Relaxed surfaces of CdSb2S2Se2 (R-3m)

Miller indices refer to the conventional cell with roughly a = 4.0 Å, c = 38.0 Å. A slab's termination, or an adsorbate's site, needn't be the most stable one. Unless it was free, the lattice is the bulk crystal's, which may come from another functional.

A (0001) slab (1 Cd, 2 S, 2 Sb and 2 Se atoms), relaxed in r2SCAN+D4:
7
Lattice="3.9699 0 0 -1.9849 3.438 0 0 0 24.0222" pbc="T T F"
Se 0 0 7.188
Sb 0 2.292 8.736
S 1.985 1.146 10.534
Cd 0 0 12.011
S 0 2.292 13.488
Sb 1.985 1.146 15.286
Se 0 0 16.834
